Relaxed crystal structures

RuSbAs (P21/c), relaxed in r2SCAN:
{"group": "P2_1/c", "cell": {"a": 6.204, "b": 6.464, "c": 6.505, "beta": 118.48}, "sites": [["Ru", "4e", 0.2369, 0.0066, -0.0084], ["As", "4e", 0.8425, 0.8598, 0.6872], ["Sb", "4e", 0.335, 0.8658, 0.6668]]}

NbRuAs (P63mc), relaxed in r2SCAN:
{"group": "P6_3mc", "cell": {"a": 4.226, "c": 6.293}, "sites": [["Nb", "2a", 0, 0, 0.25], ["Ru", "2b", "1/3", "2/3", 0.1093], ["As", "2b", "1/3", "2/3", 0.5002]]}
